Relaxed crystal structures

Zn2FeO3 (P21), relaxed in r2SCAN+U:
{"group": "P2_1", "cell": {"a": 3.215, "b": 5.195, "c": 8.782, "beta": 99.94}, "sites": [["Zn", "2a", 0.0492, 0, 0.1093], ["Zn", "2a", 0.3949, 0.0024, 0.7827], ["Fe", "2a", 0.2703, 0.5234, 0.5562], ["O", "2a", 0.053, 0.6197, 0.1062], ["O", "2a", 0.2821, 0.1273, 0.5696], ["O", "2a", 0.3994, 0.6198, 0.7802]]}
